Relaxed structures from a DFT study of MeOH adsorbed on chlorinated monoclinic HfO2(-111), with 2.3 terminal Cl and 6.9 bridging Cl per nm²

They can include metastable forms and reference structures, such as a clean host or a free molecule. Learned potentials proposed many of the starting structures, and made any amorphous part.

A slab (CCl24H4Hf36O61), relaxed in r2SCAN+rVV10 with the first 42 atoms held:
126
Lattice="11.8704 0 0 -4.9449 11.0328 0 0 0 28" pbc="T T F"
Cl 4.511 2.11 5
Cl -1.092 5.788 5.001
Cl 5.171 9.465 5
Cl -0.351 2.509 5.469
Cl 5.913 6.187 5.468
Cl 0.31 9.863 5.469
Cl 7.944 3.608 5.684
Cl 2.34 7.286 5.684
Cl -3.265 10.963 5.684
Cl 7.888 0.628 5.99
Cl 2.283 4.305 5.99
Cl -3.322 7.982 5.99
O 10.39 0.469 7.192
Hf 9.594 2.335 7.177
O 4.785 4.146 7.191
Hf 3.989 6.012 7.177
O -0.821 7.824 7.192
Hf -1.616 9.69 7.177
Hf 3.752 2.41 7.281
Hf -1.853 6.087 7.281
Hf 4.412 9.765 7.281
O 4.139 0.48 7.472
O -1.466 4.158 7.473
O 4.799 7.835 7.473
Hf 6.124 0.074 7.667
Hf 0.519 3.752 7.667
Hf 6.784 7.429 7.666
O 1.78 2.051 7.759
O 8.045 5.729 7.76
O 2.44 9.406 7.759
Hf 0.452 0.42 7.875
Hf 6.717 4.098 7.874
Hf 1.112 7.775 7.874
O 5.896 2.092 8.122
O 0.29 5.77 8.122
O 6.556 9.447 8.122
O -0.585 2.196 8.509
O 5.681 5.873 8.509
O 0.076 9.551 8.509
O 8.383 2.891 8.671
O 2.777 6.569 8.671
O -2.828 10.246 8.671
O 3.763 2.92 9.39
O -1.842 6.601 9.385
O 4.422 10.278 9.373
O 1.029 3.866 9.746
O 7.278 7.542 9.742
O 6.619 0.191 9.752
O 0.229 0.293 9.985
O 6.492 3.971 9.981
O 0.888 7.646 9.992
Hf 5.446 2.031 10.272
Hf -0.16 5.715 10.284
Hf 6.101 9.381 10.271
O -1.402 4.089 10.431
O 4.843 7.761 10.441
O 4.196 0.411 10.457
Hf -0.269 2.313 10.627
Hf 8.539 3.498 10.647
Hf 5.986 5.992 10.622
Hf 2.917 7.154 10.667
Hf 0.373 9.687 10.669
Hf -2.68 10.84 10.677
O 9.678 1.695 10.836
O 4.061 5.362 10.834
O -1.539 9.047 10.851
Hf 8.434 0.06 10.958
Hf 2.818 3.731 10.979
Hf -2.781 7.416 10.968
O 1.762 1.817 11.298
O 8.02 5.509 11.28
O 2.397 9.183 11.296
O 7.254 1.929 11.476
O 1.631 5.575 11.523
O -3.973 9.267 11.48
O 4.497 2.821 11.888
O -1.104 6.52 11.885
O 5.144 10.169 11.864
O -0.106 2.92 12.638
O 6.137 6.585 12.638
O 8.889 3.626 12.724
O 0.486 10.244 12.739
O 3.233 7.251 12.752
O -2.354 10.944 12.77
O 7.997 0.017 13.106
O -3.218 7.369 13.125
O 2.39 3.656 13.153
O 0.17 0.074 13.435
Hf 1.553 1.659 13.42
O 6.492 3.762 13.444
Hf 7.819 5.373 13.403
Hf 2.178 9.048 13.403
Hf 7.778 2.048 13.491
O 0.868 7.407 13.522
Hf -3.497 9.39 13.529
Hf 2.129 5.687 13.568
O 9.74 1.636 13.805
O 4.111 5.27 13.835
Hf 4.529 3.344 13.946
O -1.519 8.992 13.926
Hf -1.107 7.062 13.997
Hf 5.139 10.724 13.961
Hf -1.341 3.466 14.132
O -2.144 5.332 14.145
Hf 4.888 7.122 14.127
O 4.079 8.988 14.13
O 3.464 1.613 14.206
Hf -0.716 10.786 14.378
Cl 6.122 1.484 15.143
Cl 6.594 8.763 15.179
Cl 0.393 5.146 15.266
Cl 0.314 2.191 15.602
Cl 6.583 5.824 15.594
Cl 1.12 9.5 15.644
Cl -2.958 10.569 15.715
Cl 8.621 3.272 15.802
Cl 3.024 6.866 15.845
Cl 4.542 11.023 16.293
Cl 3.922 3.592 16.351
Cl -1.722 7.34 16.351
O 4.316 0.487 16.724
H 4.077 1.433 16.802
H -0.832 9.764 17.757
C -0.897 10.831 17.957
H 3.046 0.034 18.318
H 4.795 0.085 18.697
